Relaxed point defects in Mg6SiO8 (Fm-3m)

Each is one defect in a periodic cell, named by the atoms that it adds and removes. Nearby atoms may have rearranged, and its site needn't be the most stable one. Unless it was free, the lattice is the bulk crystal's, which may come from another functional.

O in place of one Mg atom (Mg35O49Si6, charge -3, atomic moments summing to 0.9 μB), loosely relaxed in r2SCAN:
90
Lattice="8.3066 -4.1533 4.1533 8.3066 4.1533 -4.1533 4.1533 8.3066 4.1533" pbc="T T T"
O 8.307 3.885 -2.641
O 6.256 2.103 -2.07
O 10.479 6.227 -2.078
Mg 6.513 4.247 -1.961
Mg 10.084 4.267 -1.951
O 8.306 4.656 -0.688
O 12.462 10.529 -0.175
Mg 6.509 6.123 -0.107
Mg 10.157 6.157 -0.1
O 8.303 1.785 -0.019
Mg 6.209 2.095 -0.024
Mg 10.39 2.096 -0.016
O 4.121 2.332 -0.006
O 12.484 2.322 -0.008
O 5.871 4.133 0.027
O 10.738 4.137 0.035
O 14.33 4.146 0.005
Si 12.5 4.152 0.002
O 12.509 5.966 0.002
O 10.143 8.391 0.014
Mg 14.626 2.051 0.064
O 8.328 6.737 0.244
O 8.297 0.008 1.802
O 4.114 4.152 1.813
O 12.493 4.159 1.833
O 16.604 8.33 1.793
O 8.314 8.457 1.919
Mg 8.298 2.105 2.042
O 6.256 6.221 2.039
Mg 12.459 6.223 2.032
Mg 10.362 8.328 2.043
Mg 12.452 10.314 1.995
Mg 4.142 -2.026 2.078
Mg 12.465 -2.001 2.09
Mg 6.237 -0.007 2.08
Mg 10.366 -0.006 2.081
Mg 4.132 2.063 2.076
O 6.24 2.085 2.065
O 10.358 2.088 2.06
Mg 12.479 2.057 2.088
O 14.442 2.068 2.074
Mg 14.633 4.078 2.091
Mg 18.601 4.095 2.081
Mg 6.197 4.176 2.061
Mg 10.399 4.169 2.063
O 10.383 6.236 2.085
Mg 8.301 6.319 2.142
O 14.54 6.269 2.064
Mg 16.617 6.266 2.089
Mg 14.539 8.318 2.061
O 14.526 10.379 2.072
O 4.204 -0.002 2.346
O 12.401 0.006 2.341
O 8.301 4.175 2.341
O 12.456 8.297 2.309
O 16.615 4.302 2.394
O 8.303 -2.399 3.986
O 5.981 8.29 4.046
O 18.937 8.295 4.046
O 10.576 -0.008 4.15
Si 12.412 -0.002 4.147
O 12.396 1.806 4.137
Mg 10.361 2.063 4.149
O 8.294 2.352 4.133
O 6.482 4.168 4.14
Si 8.295 4.171 4.134
O 10.115 4.168 4.131
Mg 10.383 6.245 4.139
Mg 14.542 6.25 4.138
Mg 6.201 6.271 4.127
Mg 18.708 6.273 4.125
O 12.455 6.503 4.126
O 10.636 8.312 4.138
Si 12.453 8.313 4.136
O 14.274 8.317 4.136
Mg 10.295 -2.098 4.206
Mg 6.236 2.071 4.155
O 14.792 4.23 4.157
Si 16.623 4.257 4.162
O 8.299 5.995 4.156
O 16.617 6.083 4.187
Mg 12.461 2.057 6.139
O 10.352 2.102 6.181
Mg 10.378 4.163 6.194
Mg 14.553 4.171 6.177
O 10.38 6.239 6.182
Mg 12.463 6.215 6.182
O 14.512 6.264 6.194
O 12.457 4.116 6.35
Si 12.463 4.142 8.16

O in place of one Si atom (Mg36O49Si5, charge -2), loosely relaxed in r2SCAN:
90
Lattice="8.3066 -4.1533 4.1533 8.3066 4.1533 -4.1533 4.1533 8.3066 4.1533" pbc="T T T"
Mg 4.132 2.062 -2.051
O 6.224 2.069 -2.07
Mg 12.467 2.076 -2.071
Mg 10.3 4.158 -2.122
Mg 8.317 6.135 -2.122
O 10.395 6.236 -2.058
Mg 8.305 2.19 -1.981
Mg 6.343 4.148 -1.975
O 8.324 4.159 -1.732
Si 8.304 -0.005 0.004
O 8.298 1.788 0.034
Mg 1.986 1.987 0.002
Mg 6.217 2.075 0.014
Mg 10.38 2.083 -0.002
Mg 14.641 2.113 0.003
O 4.151 2.342 0.011
O 12.486 2.31 0.004
O 5.94 4.146 0.041
O 10.683 4.135 0.028
Si 12.465 4.147 0.006
O 14.271 4.172 0.011
O 12.457 5.983 0.009
Mg 6.236 6.234 -0.001
Mg 10.351 6.197 -0.015
Mg 14.521 6.233 -0.001
O 8.303 6.511 0.022
O 10.132 8.295 -0.001
O 12.341 10.56 -0.007
O 12.1 12.079 0.007
O 8.298 -0.008 1.807
O 12.476 4.145 1.83
O 4.129 4.166 1.833
O 8.316 8.316 1.806
O 16.618 8.301 1.807
Mg 6.243 -0.018 2.089
Mg 10.364 -0.03 2.089
Mg 12.477 2.041 2.059
Mg 4.124 2.053 2.063
O 6.216 2.072 2.087
Mg 8.294 2.07 2.073
O 10.378 2.066 2.069
O 14.529 2.06 2.074
Mg 10.384 4.146 2.069
Mg 14.561 4.136 2.074
Mg 6.192 4.168 2.088
O 6.215 6.22 2.083
O 10.381 6.225 2.075
Mg 12.457 6.231 2.071
O 14.531 6.238 2.071
Mg 16.608 6.237 2.074
Mg 8.29 6.252 2.08
Mg 10.385 8.309 2.078
Mg 14.521 8.32 2.073
O 14.536 10.368 2.079
O 12.472 -0.023 2.322
O 8.281 4.149 2.322
O 16.622 4.166 2.347
O 12.452 8.333 2.323
O 4.169 -0.011 2.363
O 10.646 0 4.144
O 12.454 1.789 4.111
Mg 10.382 2.064 4.136
O 8.285 2.33 4.143
O 10.092 4.135 4.107
O 14.815 4.149 4.132
Si 8.297 4.155 4.141
O 8.324 5.955 4.148
O 12.451 6.523 4.12
O 18.87 8.184 4.148
O 14.286 8.306 4.148
O 8.291 -2.019 4.157
Si 12.446 -0.012 4.153
Si 16.598 4.14 4.153
O 6.472 4.169 4.155
O 16.599 5.983 4.153
Mg 18.606 6.15 4.152
Mg 10.402 6.216 4.155
Mg 14.505 6.199 4.167
Mg 6.28 6.334 4.155
O 6.287 8.289 4.157
O 10.622 8.303 4.155
O 12.462 4.163 5.893
Mg 12.453 2.185 6.125
Mg 10.493 4.15 6.13
Mg 10.366 -0.021 6.204
O 10.367 2.072 6.215
O 10.37 6.215 6.228
O 14.543 6.238 6.214
Mg 14.441 4.162 6.277
Mg 12.468 6.137 6.287

O in place of one Si atom (Mg36O49Si5, charge -4), loosely relaxed in r2SCAN:
90
Lattice="8.3066 -4.1533 4.1533 8.3066 4.1533 -4.1533 4.1533 8.3066 4.1533" pbc="T T T"
Mg 10.263 4.155 -2.134
O 10.374 6.22 -2.087
O 8.269 4.149 -1.883
O 8.289 1.796 0.008
Mg 14.585 1.984 0.005
Mg 6.231 2.11 -0.022
Mg 10.345 2.095 -0.019
O 4.157 2.378 -0.007
O 12.421 2.354 0.014
O 5.944 4.167 0.021
O 10.634 4.163 0.024
Si 12.444 4.153 0.014
O 14.242 4.182 0.029
O 12.429 5.996 0.016
Mg 10.325 6.213 -0.023
Mg 14.508 6.229 0
O 8.279 6.496 0.01
O 10.097 8.282 -0.017
O 12.421 10.196 0.002
O 2.992 -0.051 0.054
O 8.288 0.006 1.798
O 4.125 4.14 1.807
O 12.437 4.162 1.843
O 8.309 8.311 1.773
O 16.576 8.29 1.795
Mg 14.592 -0.001 1.997
Mg 4.113 2.041 2.029
Mg 16.576 1.985 1.989
Mg 10.384 8.326 2.04
Mg 12.425 10.479 1.979
Mg 6.234 -0.022 2.109
Mg 10.349 -0.02 2.098
Mg 12.456 2.042 2.059
O 6.209 2.069 2.076
Mg 8.284 2.07 2.071
O 10.358 2.073 2.07
O 14.491 2.091 2.09
Mg 10.354 4.15 2.074
Mg 14.551 4.128 2.062
Mg 6.171 4.174 2.089
Mg 18.673 4.154 2.079
O 6.221 6.236 2.083
O 10.363 6.227 2.082
Mg 12.437 6.231 2.08
O 14.511 6.233 2.076
Mg 16.609 6.245 2.107
Mg 8.266 6.274 2.109
Mg 14.499 8.322 2.055
Mg 8.286 10.372 2.085
O 10.346 10.364 2.093
O 14.533 10.383 2.074
O 12.423 -0.003 2.341
O 8.275 4.134 2.307
O 16.596 4.164 2.345
O 4.165 0.009 2.403
O 12.442 8.294 2.354
O 8.249 -1.884 4.15
O 12.443 1.804 4.139
Mg 14.52 2.071 4.149
O 8.284 2.308 4.141
O 6.481 4.125 4.14
Si 8.29 4.137 4.149
O 10.088 4.121 4.121
O 14.78 4.15 4.134
Si 16.597 4.15 4.145
O 8.318 5.902 4.141
Mg 6.109 6.281 4.148
O 12.441 6.506 4.143
O 5.628 8.333 4.117
Mg 10.252 -2.101 4.15
O 10.626 0.015 4.153
Si 12.444 0.006 4.153
Mg 10.398 2.088 4.174
O 16.577 5.963 4.153
Mg 10.387 6.194 4.172
Mg 14.502 6.204 4.17
Mg 18.745 6.307 4.151
O 10.609 8.303 4.153
Si 12.436 8.305 4.152
O 14.273 8.305 4.151
O 18.54 8.304 4.154
O 12.401 4.152 6.028
O 10.337 2.058 6.211
Mg 14.402 4.153 6.247
Mg 8.284 6.244 6.214
O 10.332 6.246 6.212
O 14.523 6.226 6.231
Mg 12.422 2.162 6.318
Mg 10.433 4.145 6.319
Mg 12.422 6.129 6.324

O in place of one Si atom (Mg36O49Si5, charge -6), loosely relaxed in r2SCAN:
90
Lattice="8.3066 -4.1533 4.1533 8.3066 4.1533 -4.1533 4.1533 8.3066 4.1533" pbc="T T T"
Mg 10.356 4.175 -2.132
Mg 8.302 6.157 -2.128
O 10.391 6.28 -2.058
Mg 4.11 2.072 -2.014
O 10.535 2.1 -2.031
O 8.36 4.195 -1.863
Mg 10.313 2.126 -0.051
Mg 6.291 2.184 -0.052
O 2.233 0.024 0.004
O 6.456 0.004 0.017
Si 8.3 0.02 0.004
O 10.1 0.017 0.013
O 13.711 0.481 -0.04
O 8.293 1.806 0.032
Mg 14.617 2.217 0.004
O 4.16 2.339 0.021
O 12.367 2.542 0.041
Si 12.428 4.247 -0.004
O 14.27 4.228 0.01
O 10.629 4.266 0.024
O 12.462 6.062 0.011
Mg 10.343 6.258 -0.02
O 8.277 6.508 0.01
O 10.069 8.289 0.005
O 11.561 11.478 0.028
O 5.948 4.164 0.076
O 13.11 9.546 0.164
Mg 14.733 -0.014 1.586
Mg 12.423 10.619 1.625
O 16.678 8.223 1.713
Mg 14.238 8.469 1.683
O 8.286 0.011 1.813
O 4.118 4.159 1.805
O 12.468 4.251 1.837
O 8.29 8.303 1.805
Mg 12.521 1.9 1.933
Mg 6.189 0.009 2.037
Mg 4.145 2.111 2.045
O 10.414 2.064 2.024
O 14.515 6.265 2.044
Mg 16.601 6.269 2.05
O 10.375 -2.056 2.068
O 6.244 -2.021 2.079
Mg 10.351 -0.002 2.113
O 6.24 2.08 2.067
Mg 8.333 2.076 2.065
O 14.546 2.129 2.077
Mg 10.434 4.135 2.053
Mg 14.513 4.162 2.097
O 6.294 6.243 2.089
Mg 8.322 6.202 2.056
O 10.384 6.251 2.071
Mg 12.445 6.261 2.093
Mg 10.37 8.318 2.114
O 10.301 10.338 2.082
Mg 6.147 4.213 2.153
O 8.392 4.123 2.251
O 12.416 -0.069 2.361
O 4.164 0.107 2.372
O 16.584 4.175 2.353
O 12.388 8.271 2.399
Mg 16.714 10.082 2.358
Mg 4.171 6.354 2.681
O 12.475 1.787 4.037
O 6.722 3.968 4.044
Si 12.469 0.015 4.148
Mg 6.304 2.041 4.123
O 8.435 2.216 4.103
Si 8.425 4.087 4.121
O 10.182 4.116 4.054
O 14.77 4.153 4.14
O 8.41 5.91 4.113
Mg 14.505 6.278 4.149
Mg 10.288 -2.143 4.163
O 8.29 -1.944 4.164
O 10.637 0.007 4.158
Mg 14.476 2.048 4.157
Mg 10.521 2.124 4.215
Si 16.545 4.13 4.154
O 16.52 5.948 4.158
Mg 18.463 6.132 4.171
Mg 10.42 6.159 4.213
Mg 6.48 6.378 4.188
O 12.452 6.5 4.164
O 12.496 4.161 6.059
Mg 10.368 0.011 6.19
O 10.334 2.017 6.261
Mg 14.447 4.153 6.287
Mg 12.46 6.146 6.306
Mg 10.623 4.081 6.719

O in place of one Si atom (Mg36O49Si5, charge -1, atomic moments summing to 0.9 μB), loosely relaxed in r2SCAN:
90
Lattice="8.3066 -4.1533 4.1533 8.3066 4.1533 -4.1533 4.1533 8.3066 4.1533" pbc="T T T"
Mg 4.129 2.059 -2.052
Mg 12.466 2.075 -2.07
Mg 10.349 4.154 -2.132
O 10.387 6.229 -2.065
Mg 8.304 2.128 -1.992
Mg 6.28 4.146 -1.991
O 8.301 4.141 -1.874
Si 8.299 -0.008 0.007
O 8.298 1.803 0.027
Mg 6.214 2.068 0.015
Mg 10.386 2.075 0
Mg 14.627 2.133 0.002
O 4.154 2.343 0.007
O 12.479 2.31 0.001
Si 4.139 4.14 0
O 5.953 4.148 0.033
O 10.663 4.136 0.011
Si 12.463 4.145 0.002
O 14.27 4.174 0.006
O 12.451 5.976 0.003
Mg 6.233 6.233 -0.001
Mg 10.362 6.206 -0.016
Mg 14.521 6.233 0
O 8.3 6.491 0.009
Si 8.292 8.291 -0.002
O 10.132 8.294 -0.003
O 12.372 10.604 -0.001
O 12.168 12.154 0.001
O 8.298 0.001 1.808
O 12.462 4.146 1.826
O 4.137 4.166 1.834
O 8.313 8.305 1.802
O 16.621 8.298 1.816
Mg 16.618 2.034 2.02
Mg 8.311 -2.116 2.138
Mg 6.235 -0.011 2.084
Mg 10.368 -0.025 2.088
Mg 4.129 2.059 2.064
O 6.217 2.075 2.084
Mg 8.296 2.071 2.078
O 10.378 2.065 2.071
Mg 12.469 2.054 2.059
O 14.528 2.057 2.073
Mg 10.381 4.144 2.068
Mg 14.543 4.142 2.073
Mg 6.206 4.161 2.091
O 6.214 6.22 2.084
Mg 8.297 6.238 2.078
O 10.378 6.221 2.072
Mg 12.453 6.228 2.07
O 14.528 6.233 2.076
Mg 16.602 6.228 2.074
Mg 6.188 8.311 2.131
Mg 10.378 8.298 2.08
Mg 14.527 8.312 2.076
O 10.377 10.375 2.076
O 14.529 10.367 2.077
O 12.471 -0.017 2.322
O 8.291 4.148 2.324
O 16.61 4.162 2.348
O 12.451 8.321 2.327
O 4.164 -0.009 2.356
O 10.648 0.003 4.146
O 12.456 1.8 4.12
Mg 10.377 2.062 4.138
O 10.107 4.136 4.12
O 14.8 4.147 4.143
Si 8.298 4.153 4.143
O 12.451 6.503 4.134
Mg 10.305 -2.153 4.153
O 8.29 -2.04 4.155
O 8.292 2.333 4.151
O 6.474 4.168 4.16
O 8.328 5.953 4.152
O 16.598 5.978 4.155
Mg 10.394 6.223 4.153
Mg 14.513 6.21 4.165
Mg 18.611 6.155 4.154
Mg 6.294 6.32 4.156
O 18.911 8.217 4.153
O 6.265 8.288 4.154
O 10.624 8.303 4.152
O 14.275 8.304 4.15
O 12.45 4.145 6.028
Mg 12.455 2.126 6.143
Mg 10.436 4.149 6.148
Mg 10.365 -0.023 6.205
O 10.373 2.072 6.229
O 10.373 6.212 6.231
O 14.537 6.232 6.216

O in place of one Si atom (Mg36O49Si5, charge -3, atomic moments summing to 0.9 μB), loosely relaxed in r2SCAN:
90
Lattice="8.3066 -4.1533 4.1533 8.3066 4.1533 -4.1533 4.1533 8.3066 4.1533" pbc="T T T"
Mg 6.3 4.145 -2.156
Mg 8.286 6.137 -2.139
O 10.375 6.221 -2.088
Mg 10.377 8.313 -2.062
Mg 10.276 4.138 -2.038
O 8.296 4.142 -1.906
O 1.25 0.217 -0.216
O 8.289 1.793 0.013
Mg 14.562 1.981 0.002
Mg 6.227 2.097 -0.02
Mg 10.349 2.08 -0.006
O 4.134 2.349 -0.011
O 12.428 2.351 0.014
Si 12.449 4.149 0.009
O 5.945 4.152 0.018
O 10.64 4.158 0.033
O 14.25 4.169 0.015
O 12.438 5.984 0.01
Mg 6.223 6.212 -0.009
Mg 10.339 6.219 -0.012
Mg 14.518 6.223 -0.001
O 8.286 6.498 0.015
O 10.098 8.285 -0.003
O 12.449 10.21 0.008
Mg 10.453 10.459 0.005
O 8.29 0.004 1.805
O 4.134 4.135 1.806
O 12.448 4.16 1.836
O 8.287 8.313 1.8
O 16.583 8.288 1.801
Mg 4.118 2.049 2.043
Mg 12.433 10.459 1.998
Mg 6.225 -0.022 2.098
Mg 10.362 -0.004 2.08
O 6.21 2.066 2.075
Mg 8.288 2.07 2.075
O 10.367 2.077 2.075
Mg 12.466 2.05 2.065
O 14.51 2.084 2.086
Mg 14.554 4.129 2.058
Mg 6.187 4.161 2.084
Mg 10.365 4.151 2.08
O 6.222 6.238 2.082
O 10.364 6.227 2.084
Mg 12.441 6.229 2.079
O 14.521 6.229 2.073
Mg 16.619 6.237 2.101
Mg 8.272 6.259 2.101
Mg 10.38 8.323 2.052
Mg 14.503 8.309 2.07
O 10.351 10.363 2.093
O 14.529 10.357 2.099
Mg 16.59 10.379 2.077
Mg 4.133 6.287 2.166
O 12.435 0.001 2.346
O 8.285 4.139 2.321
O 16.607 4.155 2.34
O 4.147 0.001 2.373
O 12.442 8.291 2.357
Mg 10.285 -2.009 4.138
O 8.261 -1.874 4.144
O 12.454 1.809 4.148
O 8.296 2.312 4.144
O 6.487 4.116 4.145
O 10.098 4.134 4.135
O 14.784 4.152 4.123
Si 16.604 4.151 4.145
O 8.303 5.928 4.148
O 16.587 5.957 4.15
O 12.443 6.497 4.146
O 10.63 0.027 4.151
Si 12.45 0.004 4.152
Mg 10.402 2.091 4.175
Si 8.296 4.139 4.156
Mg 6.123 6.185 4.166
Mg 10.379 6.205 4.171
Mg 14.515 6.223 4.154
O 10.608 8.301 4.155
Si 12.435 8.303 4.153
O 14.271 8.303 4.154
O 18.566 8.303 4.153
O 6.8 8.162 4.288
O 12.418 4.16 6.029
O 10.357 2.065 6.219
Mg 14.441 4.166 6.162
O 10.343 6.239 6.217
O 14.534 6.248 6.209
Mg 16.603 6.238 6.219
Mg 10.41 4.148 6.324
Mg 12.434 6.171 6.287

O in place of one Si atom (Mg36O49Si5, charge -5, atomic moments summing to 0.9 μB), loosely relaxed in r2SCAN:
90
Lattice="8.3066 -4.1533 4.1533 8.3066 4.1533 -4.1533 4.1533 8.3066 4.1533" pbc="T T T"
Mg 10.28 4.198 -2.156
O 6.19 2.092 -2.053
O 10.392 2.115 -2.074
O 10.384 6.282 -2.05
O 8.299 4.205 -1.868
O 6.442 0.023 0.027
Si 8.29 0.025 0.015
O 10.106 0.028 0.002
O 2.234 0.079 0
O 14.267 0.096 0.019
O 8.287 1.829 0.023
Mg 14.603 2.036 0.004
Mg 10.348 2.096 -0.043
Mg 6.247 2.151 0.001
O 4.159 2.362 -0.007
O 12.427 2.388 -0.001
O 5.943 4.183 0.036
O 10.649 4.192 0.016
Si 12.443 4.169 -0.009
O 14.257 4.172 0.01
O 12.458 5.985 0.005
Mg 10.342 6.252 -0.015
O 8.288 6.537 0.024
O 10.089 8.341 0.006
O 12.25 10.91 -0.009
O 13.123 9.056 0.089
O 8.285 0.031 1.81
O 4.097 4.156 1.767
O 12.459 4.18 1.835
O 8.299 8.34 1.811
O 16.674 8.308 1.777
Mg 14.322 8.402 1.778
Mg 12.426 10.511 1.929
Mg 14.62 0.037 1.998
Mg 16.598 2.025 2.004
Mg 4.12 2.076 2.042
O 10.403 2.09 2.047
Mg 12.475 2.05 2.039
Mg 12.435 -2.055 2.1
O 6.203 -2.033 2.061
O 10.382 -2.022 2.057
Mg 6.219 -0.003 2.078
Mg 10.353 0.014 2.096
O 6.212 2.077 2.083
Mg 8.311 2.111 2.072
O 14.51 2.126 2.104
Mg 10.398 4.165 2.054
Mg 14.546 4.155 2.084
Mg 18.673 4.192 2.081
O 6.225 6.261 2.083
Mg 8.272 6.258 2.104
O 10.381 6.259 2.072
Mg 12.444 6.256 2.079
O 14.511 6.255 2.056
Mg 16.618 6.295 2.085
Mg 10.374 8.357 2.067
Mg 16.598 10.362 2.069
Mg 8.297 -2.135 2.164
Mg 6.074 4.22 2.257
O 8.378 4.157 2.285
O 4.153 0.025 2.355
O 12.441 0.013 2.351
O 16.598 4.198 2.351
O 12.387 8.306 2.423
O 10.638 0.027 4.14
O 12.457 1.83 4.132
Mg 6.291 2.008 4.141
O 8.443 2.223 4.133
O 6.746 3.906 4.1
Si 8.401 4.126 4.14
O 10.165 4.156 4.108
O 14.792 4.184 4.145
O 8.33 5.945 4.135
Mg 6.062 6.451 4.145
Mg 10.283 -2.106 4.156
O 8.286 -1.916 4.159
Si 12.451 0.017 4.152
Mg 10.446 2.095 4.173
Mg 14.521 2.086 4.176
Si 16.593 4.186 4.159
O 16.573 6 4.159
Mg 10.399 6.23 4.173
Mg 14.51 6.27 4.153
Mg 18.635 6.411 4.161
O 12.443 6.52 4.161
O 12.447 4.207 6.038
O 10.361 2.088 6.23
Mg 14.432 4.204 6.298
Mg 12.429 2.203 6.356
Mg 10.474 4.184 6.353

Mg in place of one O atom (Mg37O47Si6, charge +4), loosely relaxed in r2SCAN:
90
Lattice="8.3066 -4.1533 4.1533 8.3066 4.1533 -4.1533 4.1533 8.3066 4.1533" pbc="T T T"
O 8.359 4.154 -2.422
O 6.242 2.093 -2.092
Mg 8.305 2.067 -2.066
O 10.356 2.113 -2.112
Mg 12.441 2.069 -2.069
O 10.359 6.2 -2.106
Mg 10.391 8.324 -2.065
Mg 10.334 4.154 -1.871
Mg 4.393 0.002 -0.002
O 6.39 0.002 -0.002
Si 8.34 -0.001 0.001
O 10.146 -0.001 0.001
O 14.668 0 0
Si 16.345 0.001 -0.001
O 8.303 1.806 -0.001
O 4.115 2.075 -0.001
Mg 6.286 2.127 0.005
Mg 10.382 2.059 0.021
Mg 14.474 2.099 -0.005
O 12.436 2.377 -0.025
O 5.938 4.139 0.005
O 14.23 4.146 -0.024
O 10.652 4.156 0.039
O 12.448 5.931 -0.025
Mg 6.238 6.219 -0.017
Mg 10.385 6.239 0.024
Mg 14.527 6.212 -0.004
O 8.302 6.517 0.018
O 10.091 8.302 0.014
O 12.512 10.729 0
Si 12.447 4.156 0.103
O 8.303 -0.004 1.804
O 4.148 4.135 1.789
O 16.589 8.332 1.777
O 12.466 4.154 1.86
Mg 10.439 8.302 2.027
O 6.241 -2.092 2.092
Mg 8.303 -2.067 2.067
O 10.361 -2.112 2.113
Mg 12.444 -2.064 2.064
O 4.106 0.001 2.054
Mg 6.281 0.004 2.127
Mg 10.383 0.022 2.059
Mg 14.478 -0.003 2.098
Mg 4.15 2.087 2.093
O 6.234 2.075 2.075
Mg 8.311 2.067 2.078
O 10.383 2.085 2.085
Mg 12.447 2.093 2.09
O 14.541 2.056 2.057
Mg 16.606 2.08 2.073
Mg 6.231 4.129 2.068
Mg 10.374 4.158 2.095
Mg 14.535 4.155 2.062
Mg 8.304 6.214 2.067
O 10.388 6.232 2.079
Mg 12.464 6.229 2.087
O 14.536 6.222 2.069
Mg 16.6 6.217 2.06
O 6.206 6.26 2.107
O 8.268 8.308 2.078
Mg 14.535 8.286 2.095
O 16.625 4.144 2.291
O 12.457 8.308 2.348
O 12.443 -0.02 2.381
O 8.294 4.179 2.376
O 14.819 4.144 4.112
Si 16.609 4.147 4.058
Mg 14.536 6.248 4.132
O 8.362 -2.423 4.152
Mg 10.332 -1.867 4.155
O 10.666 0.041 4.163
Si 12.456 0.096 4.16
O 12.472 1.863 4.163
Mg 10.382 2.092 4.152
O 8.312 2.294 4.153
O 6.499 4.114 4.151
Si 8.293 4.05 4.15
O 10.077 4.178 4.161
O 16.596 5.926 4.174
Mg 6.18 6.024 4.153
Mg 10.434 6.18 4.15
Mg 18.631 6.209 4.157
O 8.259 6.253 4.153
O 12.456 6.502 4.158
Mg 14.485 4.153 6.021
Mg 12.453 2.081 6.227
Mg 10.321 4.159 6.208
O 10.388 2.097 6.251
O 12.515 4.155 6.576

Mg in place of one O atom (Mg37O47Si6, charge -2), loosely relaxed in r2SCAN:
90
Lattice="8.3066 -4.1533 4.1533 8.3066 4.1533 -4.1533 4.1533 8.3066 4.1533" pbc="T T T"
Mg 9.503 5.516 -2.754
O 8.222 3.983 -2.523
Mg 6.296 4.192 -2.092
Mg 10.772 3.88 -1.949
O 4.34 2.463 -0.152
Mg 10.231 6.084 -0.11
O 12.407 10.48 -0.078
O 8.327 1.814 -0.011
Mg 10.421 2.027 0.028
Mg 6.289 2.11 -0.027
Mg 14.616 2.052 0.036
O 6.053 4.25 -0.011
O 12.496 5.916 -0.003
Mg 10.371 10.337 -0.028
O 12.565 2.238 0.068
O 10.803 3.99 0.096
Si 12.561 4.104 0.063
O 14.363 4.143 0.094
O 10.032 8.348 0.054
O 8.094 6.713 0.268
O 8.325 0.003 1.801
O 4.188 4.146 1.754
O 16.626 8.276 1.808
O 12.483 4.172 1.895
O 10.397 -2.003 2.023
Mg 12.56 -1.95 2.028
Mg 10.415 0.056 2.017
Mg 4.082 2 1.979
Mg 12.416 6.264 2.023
O 8.277 8.467 1.955
Mg 12.467 10.364 2.044
Mg 6.305 -0.027 2.097
O 6.247 2.059 2.057
Mg 8.311 2.083 2.068
O 10.372 2.091 2.072
Mg 12.469 2.103 2.094
O 14.468 2.151 2.144
Mg 6.228 4.14 2.062
Mg 10.392 4.154 2.074
Mg 4.112 6.134 2.071
O 6.206 6.2 2.137
O 10.352 6.23 2.071
O 14.493 6.3 2.076
Mg 16.592 6.281 2.096
Mg 6.2 8.322 2.128
Mg 10.36 8.321 2.07
Mg 14.525 8.29 2.061
O 14.593 10.283 2.09
Mg 16.733 10.251 2.146
O 10.435 10.384 2.064
Mg 14.439 4.271 2.17
Mg 8.275 6.271 2.161
O 12.556 0.091 2.255
O 8.303 4.157 2.339
O 12.449 8.312 2.317
O 4.376 -0.197 2.44
Mg 16.295 2.491 2.516
O 16.402 4.393 2.546
Mg 10.695 -1.846 3.917
O 8.25 -2.535 3.982
O 10.782 0.13 3.992
Si 12.553 0.077 4.105
Mg 6.221 2.067 4.137
Mg 10.387 2.083 4.137
O 8.297 2.332 4.139
O 6.485 4.134 4.149
Si 8.305 4.138 4.14
O 10.126 4.144 4.135
Mg 6.195 6.176 4.149
Mg 10.389 6.228 4.148
O 12.45 6.505 4.128
O 5.873 8.158 4.084
O 18.87 8.22 4.064
O 10.651 8.31 4.148
Si 12.453 8.309 4.137
O 14.282 8.317 4.135
O 12.486 1.893 4.159
O 8.31 5.953 4.183
O 16.592 6.114 4.23
Mg 14.515 6.288 4.156
Mg 14.441 2.17 4.278
O 14.663 4.287 4.277
Si 16.545 4.311 4.312
Mg 10.215 -0.101 6.097
O 10.337 2.02 6.186
Mg 10.405 4.102 6.185
O 10.444 6.178 6.196
Mg 12.484 6.187 6.196
O 12.424 4.024 6.375
Si 12.374 3.999 8.179

Mg in place of one O atom (Mg37O47Si6, charge -4), loosely relaxed in r2SCAN:
90
Lattice="8.3066 -4.1533 4.1533 8.3066 4.1533 -4.1533 4.1533 8.3066 4.1533" pbc="T T T"
Mg 8.332 2.248 -2.248
Mg 8.324 6.115 -2.208
O 6.202 2.08 -2.08
Mg 12.406 2.043 -2.042
Mg 10.419 8.36 -1.997
O 10.392 1.94 -1.94
Mg 10.212 4.176 -1.857
O 10.389 6.372 -1.928
O 8.193 4.169 -1.622
Mg 3.976 0.101 -0.102
Mg 6.282 2.131 -0.052
Mg 6.266 6.151 -0.054
Si 1.53 -0.003 0.006
O 6.258 -0.001 0.001
Si 8.327 -0.002 0.002
O 10.128 -0.002 0.003
O 14.442 -0.001 0.001
O 8.272 1.764 0.028
Mg 14.578 2 0.006
Mg 10.353 2.059 0.019
O 4.183 2.267 -0.028
O 12.442 2.372 0.031
O 5.919 4.114 -0.016
Si 12.466 4.166 0.043
O 14.228 4.202 0.034
O 12.443 5.999 0.041
Mg 14.523 6.219 0.006
Mg 10.338 6.276 0.037
O 8.296 6.543 0.043
O 10.073 8.323 0.04
O 12.347 9.929 -0.016
O 10.668 4.17 0.079
O 8.263 0.017 1.769
O 4.143 4.111 1.765
O 16.595 8.276 1.781
O 10.372 -1.946 1.947
O 12.459 4.165 1.866
O 6.235 6.081 1.935
O 8.336 8.335 1.887
Mg 12.419 -2.003 2.004
Mg 14.594 -0.002 2.01
Mg 6.185 4.116 2.031
Mg 14.598 4.118 2.046
Mg 10.435 8.359 2.023
O 6.16 -2.07 2.07
Mg 6.267 -0.038 2.148
Mg 10.353 0.015 2.068
Mg 4.086 2.097 2.098
O 6.213 2.063 2.086
Mg 8.286 2.057 2.084
O 10.368 2.075 2.072
Mg 12.479 2.061 2.074
O 14.509 2.088 2.079
Mg 10.37 4.147 2.088
Mg 8.24 6.209 2.057
O 10.366 6.221 2.091
Mg 12.439 6.223 2.096
O 14.522 6.236 2.079
Mg 16.632 6.233 2.092
Mg 14.506 8.288 2.095
Mg 8.31 -2.22 2.22
Mg 4.171 6.361 2.192
O 12.434 0.004 2.335
O 8.29 4.113 2.307
O 4.179 0.02 2.368
O 16.626 4.195 2.353
O 12.426 8.28 2.39
O 8.167 -1.641 4.145
Si 12.465 0.023 4.142
O 10.667 0.055 4.145
O 12.473 1.8 4.112
O 8.306 2.288 4.143
O 6.515 4.075 4.137
Si 8.312 4.111 4.141
O 10.075 4.12 4.105
O 14.82 4.162 4.098
Si 16.619 4.165 4.131
O 8.332 5.939 4.133
Mg 6.058 6.011 4.131
O 16.587 5.972 4.149
Mg 14.507 6.24 4.139
O 12.416 6.537 4.137
Mg 10.18 -1.852 4.163
Mg 10.445 2.107 4.189
Mg 10.421 6.159 4.191
Mg 18.747 6.297 4.156
O 12.32 4.162 5.794
Mg 14.333 4.144 6.006
O 10.356 2.075 6.218
Mg 10.424 4.148 6.307
